Relaxed surfaces of TeSe4Zn5 (I-4)

Miller indices refer to the conventional cell with roughly a = 9.1 Å, c = 5.8 Å. A slab's termination, or an adsorbate's site, needn't be the most stable one. Unless it was free, the lattice is the bulk crystal's, which may come from another functional.

A (210) slab (24 Se, 6 Te and 30 Zn atoms), relaxed in r2SCAN:
60
Lattice="5.7551 0 0 0 20.3438 0 0 0 24.6083" pbc="T T F"
Te 2.853 6.11 6.874
Se 2.85 2.039 7.064
Se 2.861 10.237 7.122
Se 2.882 14.256 7.103
Se 2.835 18.22 7.09
Zn 3.858 20.3 7.649
Zn 4.063 3.993 7.704
Zn 4.034 8.241 7.693
Zn 3.966 12.241 7.786
Zn 4.002 16.259 7.788
Zn 1.483 6.117 9.116
Zn 1.476 14.229 9.092
Zn 1.609 2.126 9.156
Zn 1.536 10.189 9.161
Zn 1.604 18.205 9.187
Se 0.097 4.079 9.302
Se 0.096 8.171 9.256
Se 0.094 12.19 9.278
Se 0.094 16.26 9.326
Te 0.087 20.338 9.277
Se 2.945 6.072 11.159
Zn 4.318 8.124 11.208
Se 2.962 10.181 11.218
Se 2.943 2.069 11.259
Zn 4.4 4.077 11.317
Zn 4.492 12.12 11.345
Te 2.951 14.24 11.288
Se 2.952 18.299 11.299
Zn 4.309 0.009 11.415
Zn 4.484 16.36 11.402
Zn 1.431 2.025 13.193
Zn 1.607 6.018 13.206
Se 0.074 4.079 13.309
Te 0.073 8.138 13.32
Zn 1.614 10.258 13.264
Zn 1.522 18.302 13.291
Se 0.066 20.309 13.35
Se 0.084 12.197 13.39
Zn 1.441 14.255 13.4
Se 0.068 16.306 13.449
Te 2.964 2.041 15.331
Se 2.971 6.118 15.282
Se 2.972 10.188 15.33
Se 2.975 18.299 15.306
Zn 4.482 4.173 15.421
Zn 4.414 12.189 15.447
Se 2.974 14.207 15.352
Zn 4.353 8.15 15.516
Zn 4.361 16.261 15.492
Zn 4.487 20.253 15.452
Zn 1.125 6.119 16.821
Zn 1.088 10.137 16.822
Zn 1.157 14.137 16.915
Zn 1.186 18.385 16.904
Zn 0.98 2.078 16.959
Se 5.712 4.159 17.518
Se 0.004 8.122 17.506
Se 5.739 12.141 17.487
Se 5.727 20.339 17.544
Te 5.731 16.268 17.735

A (132) slab (24 Se, 6 Te and 30 Zn atoms), relaxed in r2SCAN with the first 20 atoms held:
60
Lattice="7.0475 0 0 -2.3478 16.6116 0 0 0 24.6456" pbc="T T F"
Zn 1.121 4.174 11.199
Se 5.858 3.351 11.301
Se 1.149 6.635 11.328
Zn 3.507 7.353 11.296
Te 3.525 9.967 11.31
Zn -1.059 10.842 11.332
Se -1.15 13.295 11.287
Zn 1.176 14.12 11.31
Se 1.195 16.588 11.324
Zn 5.83 0.889 11.412
Zn 4.646 14.142 13.234
Zn 2.332 0.708 13.33
Te 2.35 3.323 13.344
Se 4.723 6.651 13.321
Zn 0.001 7.476 13.344
Se 2.335 13.318 13.335
Zn 4.814 4.198 13.367
Se 0.02 9.943 13.358
Zn 2.308 10.856 13.447
Se 4.674 16.603 13.362
Te 1.086 6.73 6.965
Se 3.396 0.043 7.111
Se 5.739 3.402 7.121
Se 3.517 10.036 7.095
Se -1.2 13.291 7.136
Zn 5.449 1.105 7.652
Zn 0.828 4.286 7.715
Zn 3.306 7.753 7.76
Zn -1.469 11.013 7.78
Zn 0.846 14.365 7.776
Zn 2.347 10.806 9.092
Zn 2.479 0.837 9.232
Zn 4.718 4.144 9.21
Zn 4.73 13.972 9.187
Se 2.383 3.312 9.266
Se 4.745 6.615 9.316
Zn 0.034 7.474 9.262
Se 0.042 9.956 9.31
Se 2.355 13.267 9.294
Te -2.336 16.59 9.289
Se 1.202 6.629 15.329
Zn 5.901 0.823 15.433
Se 5.904 3.301 15.374
Zn 3.544 7.447 15.392
Se 3.543 9.934 15.374
Zn -1.139 10.657 15.445
Te -1.152 13.275 15.364
Se 1.216 16.604 15.352
Zn 1.313 14.145 15.457
Zn 1.164 4.16 15.561
Zn 2.003 1.039 16.86
Zn 4.34 4.273 16.916
Zn -0.213 7.731 16.913
Zn 2.062 11.054 16.9
Zn 4.304 14.432 16.999
Se 6.944 0.122 17.524
Se -0.004 10.02 17.512
Se 2.26 3.309 17.563
Se 2.263 13.347 17.555
Te 4.606 6.709 17.687

A (100) slab (12 Se, 3 Te and 15 Zn atoms), relaxed in r2SCAN:
30
Lattice="5.7551 0 0 0 9.098 0 0 0 28.6665" pbc="T T F"
Se 2.697 8.113 7.945
Zn 4.284 0.563 8.333
Se 0.191 1.962 8.894
Zn 3.966 6.606 9.349
Te 2.779 4.4 9.541
Zn 1.426 0.077 9.849
Zn 4.441 2.763 10.716
Se 0.043 7.303 10.724
Se 2.954 0.925 11.598
Zn 1.466 5.392 11.572
Zn 4.273 8.143 12.487
Se 0.043 3.654 12.551
Zn 1.573 1.923 13.392
Se 2.903 6.31 13.39
Te 0.071 0 14.333
Zn 4.358 4.549 14.333
Se 2.903 2.788 15.276
Zn 1.573 7.175 15.275
Se 0.043 5.444 16.115
Zn 4.273 0.955 16.179
Zn 1.466 3.706 17.094
Se 2.954 8.174 17.069
Se 0.043 1.795 17.943
Zn 4.441 6.335 17.951
Zn 1.426 9.021 18.818
Te 2.779 4.698 19.125
Zn 3.966 2.492 19.317
Se 0.191 7.136 19.773
Zn 4.284 8.535 20.334
Se 2.697 0.985 20.722

A (310) slab (32 Se, 8 Te and 40 Zn atoms), relaxed in r2SCAN with the first 30 atoms held:
80
Lattice="11.5102 0 0 2.8776 14.3853 0 0 0 25.7682" pbc="T T F"
Zn 4.228 11.817 10.961
Zn 9.983 11.817 10.961
Se 2.881 9.777 11.195
Se 8.636 9.777 11.195
Zn 4.404 7.854 11.429
Zn 10.16 7.854 11.429
Te 2.878 5.754 11.738
Te 8.633 5.754 11.738
Zn 4.404 3.654 12.046
Zn 10.16 3.654 12.046
Se 2.881 1.731 12.28
Se 8.636 1.731 12.28
Zn 7.106 14.077 12.515
Zn 12.861 14.077 12.515
Se 5.752 12.051 12.884
Se 11.507 12.051 12.884
Zn 7.194 10.07 13.176
Zn 12.949 10.07 13.176
Se 5.752 8.089 13.469
Se 11.507 8.089 13.469
Zn 1.351 6.063 13.838
Zn 7.106 6.063 13.838
Se 5.759 4.023 14.072
Se 11.514 4.023 14.072
Zn 1.527 2.1 14.306
Zn 7.282 2.1 14.306
Te 0 0 14.615
Te 5.755 0 14.615
Zn 4.404 12.285 14.923
Zn 10.16 12.285 14.923
Se 8.615 9.207 6.972
Se 2.697 5.031 7.55
Se 8.537 5.139 7.586
Zn 9.516 7.316 7.877
Se 2.719 1.142 8.182
Se 8.532 1.197 8.211
Zn 4.272 6.432 8.358
Zn 3.863 3.148 8.559
Zn 9.624 3.272 8.551
Te 11.281 11.565 8.611
Te 5.532 11.481 8.677
Zn 7.519 9.818 8.925
Zn 6.778 13.646 9.052
Zn 12.576 13.7 9.091
Se 11.511 7.48 9.382
Se 5.862 7.588 9.467
Zn 1.35 5.448 9.619
Zn 7.19 5.467 9.57
Zn 12.577 9.653 9.614
Se 11.526 3.429 10.024
Se 5.758 3.452 10.001
Zn 1.47 1.44 10.25
Zn 7.212 1.439 10.233
Se 2.889 13.864 10.633
Se 8.618 13.861 10.594
Se 2.916 10.311 15.12
Se 8.643 10.327 15.143
Zn 4.328 8.313 15.525
Zn 10.055 8.349 15.508
Se 8.653 6.295 15.746
Se 2.883 6.268 15.754
Zn 4.378 4.261 16.1
Zn 10.04 4.28 16.06
Zn 9.521 0.129 16.237
Se 3.028 2.178 16.247
Se 8.573 2.334 16.405
Zn 6.832 10.593 16.72
Zn 12.638 10.647 16.664
Se 5.625 12.592 17.017
Zn 7.389 14.246 16.984
Se 11.346 12.59 17.056
Zn 6.823 6.408 17.297
Zn 12.57 6.57 17.281
Zn 1.451 3.311 17.389
Te 5.619 8.604 17.788
Te 11.351 8.72 17.782
Zn 6.562 2.362 17.923
Se 5.624 4.556 18.148
Se 11.34 4.666 18.166
Se 5.711 0.464 18.873
